Relaxed structures: Pnma BaCu2S2(100) on I41/amd TiO2(101)

2 cells of BaCu2S2(100) on 4 of TiO2(101), with [010] along [13-1]; the film is strained by −1.4% and −4.9% in the plane and +3.6% along its normal. The learned potential PET-MAD placed the film on the substrate, for up to three pairs of terminations. DFT then relaxed up to 6 Å on each side of the interface, with the rest of the substrate held and the rest of the film rigid, and the same atoms of each slab alone.

The interface (20 Ba, 40 Cu, 96 O, 40 S and 48 Ti atoms), relaxed in r2SCAN+rVV10:
244
Lattice="-5.678 5.1208 0 -9.4633 -5.1208 0 0 0 57.6" pbc="T T F"
O -9.468 -4.171 6.764
O -11.36 0.949 6.764
O -7.575 0.949 6.764
O -3.79 0.949 6.764
O -11.358 -2.058 7.397
O -7.573 -2.058 7.397
O -9.466 3.062 7.397
O -5.68 3.062 7.397
Ti -9.467 -2.56 7.619
Ti -5.682 -2.56 7.619
Ti -7.574 2.561 7.619
Ti -3.789 2.561 7.619
O -13.252 -0.605 8.168
O -9.466 -0.605 8.168
O -5.681 -0.605 8.168
O -1.896 -0.605 8.168
Ti -11.365 -0.228 8.186
Ti -7.579 -0.228 8.186
Ti -3.794 -0.228 8.186
Ti -5.687 4.893 8.186
O -9.465 -3.495 9.128
O -11.358 1.625 9.128
O -7.572 1.625 9.128
O -3.787 1.625 9.128
O -11.357 -0.619 10.225
O -7.572 -0.619 10.225
O -3.787 -0.619 10.225
O -5.679 4.502 10.225
Ti -9.459 -3.983 11.022
Ti -11.352 1.137 11.022
Ti -7.566 1.138 11.022
Ti -3.781 1.138 11.022
O -7.571 -3.581 11.149
O -9.463 1.54 11.149
O -5.678 1.54 11.149
O -1.893 1.54 11.149
O -9.463 -2.102 11.704
O -5.678 -2.102 11.704
O -7.571 3.019 11.704
O -3.785 3.019 11.704
Ti -11.356 -1.735 11.85
Ti -7.571 -1.735 11.85
Ti -3.785 -1.735 11.85
Ti -5.678 3.386 11.85
O -9.463 -5.012 12.583
O -11.356 0.108 12.583
O -7.571 0.108 12.583
O -3.785 0.108 12.583
O -11.356 -2.068 13.755
O -7.571 -2.068 13.755
O -9.463 3.053 13.755
O -5.678 3.053 13.755
Ti -11.356 -0.224 14.488
Ti -7.571 -0.224 14.488
Ti -3.785 -0.224 14.488
Ti -5.678 4.897 14.488
O -13.249 0.143 14.634
O -9.463 0.143 14.634
O -5.678 0.143 14.634
O -1.893 0.143 14.634
O -9.463 -3.501 15.221
O -11.356 1.62 15.221
O -7.571 1.62 15.221
O -3.785 1.62 15.221
Ti -11.356 -3.134 15.367
Ti -7.571 -3.134 15.367
Ti -9.463 1.987 15.367
Ti -5.678 1.987 15.367
O -11.356 -1.291 16.101
O -7.571 -1.291 16.101
O -3.785 -1.291 16.101
O -5.678 3.83 16.101
O -7.571 -3.467 17.272
O -9.463 1.654 17.272
O -5.678 1.654 17.272
O -1.893 1.654 17.272
Ti -11.356 -1.623 18.005
Ti -7.571 -1.623 18.005
Ti -3.785 -1.623 18.005
Ti -5.678 3.498 18.005
O -13.249 -1.256 18.151
O -9.463 -1.256 18.151
O -5.678 -1.256 18.151
O -7.571 3.865 18.151
O -9.463 -4.9 18.738
O -11.356 0.221 18.738
O -7.571 0.22 18.738
O -3.785 0.22 18.738
Ti -13.249 0.588 18.884
Ti -9.463 0.588 18.884
Ti -5.678 0.588 18.884
Ti -1.893 0.588 18.884
O -11.356 -2.69 19.618
O -7.571 -2.69 19.618
O -9.463 2.431 19.618
O -5.678 2.431 19.618
O -13.249 0.255 20.789
O -9.463 0.255 20.789
O -5.678 0.255 20.789
O -1.893 0.255 20.789
Ti -11.356 -3.022 21.522
Ti -7.571 -3.022 21.522
Ti -9.463 2.099 21.522
Ti -5.678 2.099 21.522
O -9.466 -2.67 21.67
O -5.684 -2.682 21.705
O -3.782 2.432 21.663
O -7.57 2.465 21.661
O -11.364 -1.187 22.236
O -3.78 -1.174 22.243
O -5.677 3.943 22.183
O -7.572 -1.2 22.28
Ti -13.253 -0.828 22.289
Ti -1.899 -0.812 22.297
Ti -9.458 -0.804 22.396
Ti -5.679 -0.799 22.398
O -9.409 1.008 23.129
O -13.336 0.957 23.16
O -5.675 1.009 23.17
O -1.871 1.009 23.202
O -13.313 -1.278 24.208
O -7.479 3.902 24.209
O -9.536 -1.203 24.316
O -5.628 -1.229 24.305
Ti -13.258 0.622 25.018
Ti -5.671 0.479 25.091
Ti -9.477 0.637 25.061
Ti -1.859 0.64 25.09
O -11.385 0.993 25.09
O -7.54 0.979 25.224
O -3.784 0.91 25.288
O -9.47 -4.211 25.448
O -7.623 -2.646 25.668
Ti -7.528 2.898 25.653
Ti -3.821 2.87 25.69
O -9.406 2.483 25.924
O -11.381 -2.709 26.013
Ti -5.775 -2.362 25.996
Ti -9.451 -2.13 26.017
O -5.671 2.435 26.052
O -13.156 -0.68 26.623
O -1.904 -0.647 26.649
O -9.472 -0.352 26.619
O -5.808 -0.557 26.689
S -11.554 1.722 28.092
Ba -5.568 4.97 28.3
S -9.001 -2.406 28.41
Ba -3.878 -1.134 28.362
Ba -7.487 0.353 28.623
Ba -11.689 -1.335 28.924
S -4.294 1.388 29.691
S -7.286 3.469 30.095
Cu -11.338 1.856 30.308
Cu -8.988 -1.587 30.616
Cu -2.455 0.464 30.781
Cu -5.274 2.914 31.011
S -9.646 0.652 31.138
S -6.737 -1.568 31.205
S -13.25 -0.529 31.534
S -10.45 -3.116 31.63
Cu -5.159 0.169 31.661
Cu -8.117 -3.516 31.827
Cu -8.257 2.39 31.846
Cu -11.046 -0.905 32.195
S -3.452 -0.806 32.918
S -6.287 1.761 32.97
Ba -6.224 4.72 33.649
Ba -10.993 2.12 33.713
Ba -3.395 2.137 33.734
Ba -8.118 -0.447 33.779
S -8.164 -3.36 34.619
S -11.003 -0.799 34.619
Cu -3.493 -0.864 35.353
Cu -6.332 1.696 35.353
Cu -10.074 -2.623 35.679
Cu -12.913 -0.063 35.679
S -5.736 -0.535 35.953
S -8.575 2.026 35.953
S -2.065 0.774 36.342
S -4.904 3.335 36.342
Cu -7.19 -2.251 36.616
Cu -10.029 0.31 36.616
Cu -4.312 1.098 36.941
Cu -7.151 3.659 36.941
S -9.104 -1.52 37.673
S -11.943 1.041 37.673
Ba -9.134 -4.453 38.493
Ba -11.973 -1.892 38.493
Ba -4.402 -1.894 38.561
Ba -7.241 0.666 38.561
S -4.37 1.04 39.38
S -7.209 3.6 39.38
Cu -9.043 -1.459 40.114
Cu -11.882 1.101 40.114
Cu -2.459 0.307 40.438
Cu -5.298 2.867 40.438
S -6.796 -1.785 40.713
S -9.635 0.775 40.713
S -10.469 -3.095 41.101
S -13.308 -0.535 41.101
Cu -5.342 -0.062 41.376
Cu -8.181 2.498 41.376
Cu -8.225 -3.422 41.702
Cu -11.064 -0.861 41.702
S -3.431 -0.799 42.437
S -6.27 1.761 42.437
Ba -8.132 -0.427 43.319
Ba -10.971 2.133 43.319
Ba -3.4 2.133 43.257
Ba -6.239 4.693 43.257
S -8.164 -3.36 44.14
S -11.003 -0.799 44.14
Cu -3.493 -0.864 44.874
Cu -6.332 1.696 44.874
Cu -10.074 -2.623 45.2
Cu -12.913 -0.063 45.2
S -5.736 -0.535 45.474
S -8.575 2.026 45.474
S -2.065 0.774 45.863
S -4.904 3.335 45.863
Cu -7.192 -2.247 46.12
Cu -10.031 0.314 46.12
Cu -4.298 1.139 46.363
Cu -7.137 3.7 46.363
S -9.093 -1.513 47.161
S -11.932 1.047 47.161
Ba -9.103 -4.419 47.997
Ba -11.942 -1.859 47.997
Ba -4.405 -1.885 48.008
Ba -7.244 0.675 48.008
S -4.366 1.098 49.111
S -7.205 3.659 49.111
Cu -8.971 -1.406 49.645
Cu -11.81 1.154 49.645
Cu -2.347 0.493 49.881
Cu -5.186 3.053 49.881
S -6.788 -1.825 50.285
S -9.627 0.736 50.285
Cu -5.419 -0.194 50.479
Cu -8.258 2.367 50.479
S -10.44 -3.061 50.672
S -13.279 -0.5 50.672
Cu -8.272 -3.508 50.9
Cu -11.111 -0.947 50.9

The strained slab of Pnma BaCu2S2(100) alone (20 Ba, 40 Cu and 40 S atoms), relaxed in r2SCAN+rVV10:
100
Lattice="-5.678 5.1208 0 -9.4633 -5.1208 0 0 0 35.84" pbc="T T F"
S -9.114 -1.609 6.597
S -11.952 0.952 6.597
Ba -9.083 -4.428 7.358
Ba -11.923 -1.868 7.357
Ba -4.535 -1.993 7.503
Ba -7.375 0.567 7.502
S -4.431 1.004 8.119
S -7.27 3.565 8.118
Cu -9.101 -1.552 8.928
Cu -11.938 1.007 8.928
Cu -2.529 0.27 9.245
Cu -5.368 2.83 9.245
S -6.801 -1.785 9.611
S -9.639 0.776 9.611
S -10.506 -3.148 9.954
S -13.345 -0.588 9.954
Cu -5.291 -0.016 10.156
Cu -8.129 2.546 10.156
Cu -8.222 -3.454 10.536
Cu -11.062 -0.894 10.536
S -3.441 -0.81 11.274
S -6.28 1.751 11.274
Ba -8.131 -0.436 12.15
Ba -10.97 2.125 12.15
Ba -3.41 2.119 12.108
Ba -6.249 4.68 12.108
S -8.172 -3.373 12.969
S -11.011 -0.812 12.969
Cu -3.501 -0.877 13.703
Cu -6.34 1.683 13.703
Cu -10.083 -2.636 14.029
Cu -12.922 -0.076 14.029
S -5.744 -0.548 14.303
S -8.583 2.013 14.303
S -2.074 0.761 14.692
S -4.913 3.322 14.692
Cu -7.198 -2.264 14.966
Cu -10.037 0.297 14.966
Cu -4.321 1.085 15.29
Cu -7.16 3.645 15.29
S -9.112 -1.533 16.023
S -11.951 1.028 16.023
Ba -9.143 -4.466 16.843
Ba -11.982 -1.905 16.843
Ba -4.411 -1.908 16.911
Ba -7.25 0.653 16.911
S -4.379 1.027 17.73
S -7.218 3.587 17.73
Cu -9.052 -1.473 18.464
Cu -11.891 1.088 18.464
Cu -2.467 0.293 18.787
Cu -5.306 2.854 18.787
S -6.804 -1.799 19.063
S -9.643 0.762 19.063
S -10.477 -3.108 19.451
S -13.316 -0.548 19.451
Cu -5.351 -0.075 19.726
Cu -8.19 2.485 19.726
Cu -8.234 -3.435 20.052
Cu -11.073 -0.874 20.052
S -3.44 -0.813 20.787
S -6.279 1.748 20.787
Ba -3.408 2.12 21.607
Ba -6.247 4.68 21.607
Ba -8.14 -0.441 21.668
Ba -10.979 2.12 21.668
S -8.172 -3.373 22.49
S -11.011 -0.812 22.49
Cu -3.501 -0.877 23.224
Cu -6.34 1.683 23.224
Cu -10.083 -2.636 23.55
Cu -12.922 -0.076 23.55
S -5.744 -0.548 23.824
S -8.583 2.013 23.824
S -2.074 0.761 24.213
S -4.913 3.322 24.213
Cu -7.201 -2.26 24.47
Cu -10.04 0.301 24.47
Cu -4.306 1.126 24.713
Cu -7.145 3.686 24.713
S -9.101 -1.526 25.511
S -11.94 1.034 25.511
Ba -9.112 -4.432 26.347
Ba -11.951 -1.872 26.347
Ba -4.414 -1.899 26.358
Ba -7.253 0.662 26.358
S -4.374 1.085 27.461
S -7.213 3.646 27.461
Cu -8.98 -1.419 27.995
Cu -11.819 1.141 27.995
Cu -2.356 0.479 28.231
Cu -5.195 3.04 28.231
S -6.796 -1.838 28.634
S -9.635 0.722 28.634
Cu -5.427 -0.207 28.828
Cu -8.266 2.354 28.828
S -10.448 -3.074 29.021
S -13.287 -0.513 29.021
Cu -8.281 -3.521 29.25
Cu -11.12 -0.96 29.25

The interface (20 Ba, 40 Cu, 96 O, 40 S and 48 Ti atoms), relaxed in r2SCAN+rVV10:
244
Lattice="-5.678 5.1208 0 -9.4633 -5.1208 0 0 0 60.48" pbc="T T F"
O -9.468 -4.171 7.777
O -11.36 0.949 7.777
O -7.575 0.949 7.777
O -3.79 0.949 7.777
O -11.358 -2.058 8.41
O -7.573 -2.058 8.41
O -9.466 3.062 8.41
O -5.68 3.062 8.41
Ti -9.467 -2.56 8.631
Ti -5.682 -2.56 8.631
Ti -7.574 2.561 8.631
Ti -3.789 2.561 8.631
O -13.252 -0.605 9.181
O -9.466 -0.605 9.181
O -5.681 -0.605 9.181
O -1.896 -0.605 9.181
Ti -11.365 -0.228 9.199
Ti -7.579 -0.228 9.199
Ti -3.794 -0.228 9.199
Ti -5.687 4.893 9.199
O -9.465 -3.495 10.14
O -11.358 1.625 10.14
O -7.572 1.625 10.14
O -3.787 1.625 10.14
O -11.357 -0.619 11.238
O -7.572 -0.619 11.238
O -3.787 -0.619 11.238
O -5.679 4.502 11.238
Ti -9.459 -3.983 12.035
Ti -11.352 1.137 12.035
Ti -7.566 1.138 12.035
Ti -3.781 1.138 12.035
O -7.571 -3.581 12.161
O -9.463 1.54 12.161
O -5.678 1.54 12.161
O -1.893 1.54 12.161
O -9.463 -2.102 12.717
O -5.678 -2.102 12.717
O -7.571 3.019 12.717
O -3.785 3.019 12.717
Ti -11.356 -1.735 12.863
Ti -7.571 -1.735 12.863
Ti -3.785 -1.735 12.863
Ti -5.678 3.386 12.863
O -9.463 -5.012 13.596
O -11.356 0.108 13.596
O -7.571 0.108 13.596
O -3.785 0.108 13.596
O -11.356 -2.068 14.767
O -7.571 -2.068 14.767
O -9.463 3.053 14.767
O -5.678 3.053 14.767
Ti -11.356 -0.224 15.501
Ti -7.571 -0.224 15.501
Ti -3.785 -0.224 15.501
Ti -5.678 4.897 15.501
O -13.249 0.143 15.647
O -9.463 0.143 15.647
O -5.678 0.143 15.647
O -1.893 0.143 15.647
O -9.463 -3.501 16.234
O -11.356 1.62 16.234
O -7.571 1.62 16.234
O -3.785 1.62 16.234
Ti -11.356 -3.134 16.38
Ti -7.571 -3.134 16.38
Ti -9.463 1.987 16.38
Ti -5.678 1.987 16.38
O -11.356 -1.291 17.113
O -7.571 -1.291 17.113
O -3.785 -1.291 17.113
O -5.678 3.83 17.113
O -7.571 -3.467 18.285
O -9.463 1.654 18.285
O -5.678 1.654 18.285
O -1.893 1.654 18.285
Ti -11.356 -1.623 19.018
Ti -7.571 -1.623 19.018
Ti -3.785 -1.623 19.018
Ti -5.678 3.498 19.018
O -13.249 -1.256 19.164
O -9.463 -1.256 19.164
O -5.678 -1.256 19.164
O -7.571 3.865 19.164
O -9.463 -4.9 19.751
O -11.356 0.221 19.751
O -7.571 0.22 19.751
O -3.785 0.22 19.751
Ti -13.249 0.588 19.897
Ti -9.463 0.588 19.897
Ti -5.678 0.588 19.897
Ti -1.893 0.588 19.897
O -11.356 -2.69 20.631
O -7.571 -2.69 20.631
O -9.463 2.431 20.631
O -5.678 2.431 20.631
O -13.249 0.255 21.802
O -9.463 0.255 21.802
O -5.678 0.255 21.802
O -1.893 0.255 21.802
Ti -11.356 -3.022 22.535
Ti -7.571 -3.022 22.535
Ti -9.463 2.099 22.535
Ti -5.678 2.099 22.535
O -9.465 -2.679 22.687
O -5.679 -2.684 22.667
O -7.569 2.428 22.702
O -3.783 2.446 22.698
O -7.573 -1.187 23.238
O -3.778 -1.188 23.224
O -11.356 -1.186 23.258
Ti -9.472 -0.815 23.313
Ti -5.673 -0.807 23.292
O -5.679 3.934 23.27
Ti -13.254 -0.779 23.361
Ti -1.89 -0.783 23.375
O -13.226 0.971 24.207
O -9.491 0.972 24.197
O -5.676 0.967 24.179
O -1.881 0.954 24.2
O -9.455 -1.285 25.247
O -5.63 -1.291 25.166
O -13.255 -1.281 25.302
O -7.603 3.814 25.327
Ti -9.41 0.576 26.064
Ti -5.667 0.613 26.099
Ti -13.248 0.544 26.188
Ti -1.912 0.542 26.179
O -9.449 -4.182 26.276
O -11.343 0.912 26.335
O -7.581 0.924 26.25
O -3.783 0.924 26.275
Ti -5.663 -2.229 26.627
Ti -9.505 -2.249 26.73
Ti -3.785 2.909 26.823
Ti -7.558 2.921 26.898
O -11.352 -2.718 26.962
O -7.556 -2.72 27.046
O -9.479 2.356 27.034
O -5.673 2.391 26.958
O -5.745 -0.66 27.538
O -9.433 -0.658 27.674
O -13.206 -0.619 27.684
O -1.876 -0.591 27.685
Ba -7.459 -1.2 29.478
Ba -10.402 1.177 29.454
S -7.495 1.694 30.145
S -4.654 -0.964 30.452
Cu -8.172 3.745 30.616
Cu -5.391 1.132 30.672
Cu -9.424 -3.456 31.255
Cu -12.267 -0.93 31.26
S -7.199 -3.845 31.384
S -10.03 -1.269 31.376
S -1.351 0.021 31.869
S -4.225 2.574 31.863
Cu -8.556 0.47 32.105
Cu -5.734 -2.163 32.163
Cu -11.545 -3.013 32.512
Cu -14.353 -0.424 32.527
S -6.786 -0.41 33.266
S -9.595 2.128 33.29
Ba -3.883 -0.038 33.878
Ba -6.704 2.547 33.94
Ba -8.591 -2.56 34.164
Ba -11.422 -0.007 34.164
S -11.485 -2.954 34.925
S -14.311 -0.381 34.934
Cu -6.807 -0.458 35.646
Cu -9.646 2.103 35.646
Cu -1.086 0.343 35.972
Cu -3.925 2.904 35.972
S -6.211 -2.689 36.246
S -9.05 -0.129 36.246
S -5.379 1.181 36.635
S -8.218 3.741 36.635
Cu -10.504 -1.844 36.909
Cu -13.343 0.716 36.909
Cu -4.787 -1.056 37.233
Cu -7.626 1.504 37.233
S -9.579 -3.674 37.966
S -12.418 -1.113 37.966
Ba -2.985 1.074 38.786
Ba -5.824 3.635 38.786
Ba -7.717 -1.488 38.854
Ba -10.556 1.072 38.854
S -4.845 -1.114 39.673
S -7.684 1.446 39.673
Cu -9.519 -3.614 40.407
Cu -12.358 -1.053 40.407
Cu -5.773 0.713 40.731
Cu -8.612 3.273 40.731
S -10.11 -1.379 41.006
S -12.949 1.181 41.006
S -1.481 -0.128 41.394
S -4.32 2.432 41.394
Cu -5.817 -2.216 41.669
Cu -8.656 0.344 41.669
Cu -11.54 -3.015 41.995
Cu -14.379 -0.455 41.995
S -6.745 -0.393 42.73
S -9.584 2.167 42.73
Ba -8.607 -2.582 43.612
Ba -11.446 -0.021 43.612
Ba -3.875 -0.021 43.55
Ba -6.714 2.539 43.55
S -11.478 -2.953 44.433
S -14.317 -0.393 44.433
Cu -6.807 -0.458 45.167
Cu -9.646 2.103 45.167
Cu -1.086 0.343 45.493
Cu -3.925 2.904 45.493
S -6.211 -2.689 45.767
S -9.05 -0.129 45.767
S -5.379 1.181 46.156
S -8.218 3.741 46.156
Cu -10.504 -1.844 46.43
Cu -13.343 0.716 46.43
Cu -4.787 -1.056 46.755
Cu -7.626 1.504 46.755
S -9.594 -3.696 47.446
S -12.433 -1.136 47.446
Ba -3.001 1.063 48.225
Ba -5.84 3.623 48.225
Ba -7.723 -1.497 48.423
Ba -10.562 1.064 48.423
S -4.831 -1.102 49.135
S -7.67 1.458 49.135
Cu -9.483 -3.575 49.812
Cu -12.322 -1.014 49.812
Cu -5.895 0.58 50.262
Cu -8.734 3.14 50.262
S -10.198 -1.488 50.462
S -13.037 1.072 50.462
Cu -11.587 -3.131 51.124
Cu -14.426 -0.571 51.124
S -1.538 -0.23 51.07
S -4.377 2.33 51.07
Cu -6.196 -2.621 51.688
Cu -9.034 -0.06 51.688
S -6.919 -0.568 52.201
S -9.758 1.992 52.201
Ba -4.085 -0.259 52.755
Ba -6.924 2.302 52.755

The strained slab of Pnma BaCu2S2(100) alone (20 Ba, 40 Cu and 40 S atoms), relaxed in r2SCAN+rVV10:
100
Lattice="-5.678 5.1208 0 -9.4633 -5.1208 0 0 0 38.4" pbc="T T F"
Ba -7.492 -1.226 7.636
Ba -10.332 1.335 7.636
S -4.66 -0.919 8.195
S -7.499 1.642 8.194
Cu -5.394 1.12 8.698
Cu -8.233 3.68 8.698
S -7.214 -3.833 9.32
Cu -9.456 -3.479 9.284
S -10.052 -1.271 9.319
Cu -12.294 -0.92 9.284
S -1.391 0.003 9.909
S -4.231 2.564 9.909
Cu -5.723 -2.109 10.125
Cu -8.559 0.455 10.123
Cu -11.562 -3.02 10.563
Cu -14.4 -0.458 10.562
S -6.776 -0.414 11.244
S -9.615 2.146 11.244
Ba -3.874 -0.011 11.962
Ba -6.712 2.55 11.963
Ba -8.595 -2.566 12.175
Ba -11.434 -0.006 12.175
S -11.475 -2.938 12.944
S -14.313 -0.377 12.944
Cu -6.806 -0.449 13.647
Cu -9.645 2.111 13.647
Cu -1.085 0.352 13.973
Cu -3.924 2.913 13.973
S -6.21 -2.68 14.247
S -9.049 -0.12 14.247
S -2.539 -1.371 14.636
S -5.378 1.189 14.636
Cu -10.503 -1.836 14.91
Cu -13.342 0.725 14.91
Cu -4.786 -1.047 15.235
Cu -7.625 1.513 15.235
S -9.578 -3.665 15.967
S -12.417 -1.105 15.967
Ba -2.984 1.083 16.788
Ba -5.823 3.644 16.788
Ba -7.716 -1.479 16.856
Ba -10.555 1.081 16.856
S -4.844 -1.105 17.674
S -7.683 1.455 17.674
Cu -9.518 -3.605 18.408
Cu -12.357 -1.044 18.408
Cu -5.772 0.722 18.732
Cu -8.611 3.282 18.732
S -7.27 -3.931 19.008
S -10.109 -1.37 19.008
S -1.48 -0.12 19.395
S -4.319 2.441 19.395
Cu -5.816 -2.208 19.671
Cu -8.655 0.353 19.671
Cu -11.538 -3.007 19.996
Cu -14.377 -0.446 19.996
S -6.744 -0.384 20.732
S -9.583 2.176 20.732
Ba -8.606 -2.573 21.613
Ba -11.445 -0.013 21.613
Ba -3.874 -0.013 21.552
Ba -6.713 2.548 21.552
S -11.477 -2.945 22.434
S -14.316 -0.384 22.434
Cu -6.806 -0.449 23.168
Cu -9.645 2.111 23.168
Cu -1.085 0.352 23.494
Cu -3.924 2.913 23.494
S -6.21 -2.68 23.768
S -9.049 -0.12 23.768
S -2.539 -1.371 24.157
S -5.378 1.189 24.157
Cu -10.503 -1.836 24.432
Cu -13.342 0.725 24.432
Cu -4.786 -1.047 24.756
Cu -7.625 1.513 24.756
S -9.593 -3.687 25.447
S -12.432 -1.127 25.447
Ba -2.999 1.071 26.226
Ba -5.838 3.632 26.226
Ba -7.722 -1.488 26.424
Ba -10.561 1.072 26.424
S -4.83 -1.093 27.136
S -7.669 1.467 27.136
Cu -9.482 -3.566 27.814
Cu -12.321 -1.006 27.814
Cu -5.894 0.588 28.264
Cu -8.733 3.149 28.264
S -10.197 -1.479 28.463
S -13.036 1.081 28.463
Cu -11.586 -3.123 29.125
Cu -14.425 -0.562 29.125
S -1.537 -0.221 29.071
S -4.376 2.339 29.071
Cu -6.194 -2.612 29.689
Cu -9.033 -0.051 29.689
S -6.918 -0.559 30.202
S -9.757 2.001 30.202
Ba -4.084 -0.25 30.756
Ba -6.923 2.31 30.756
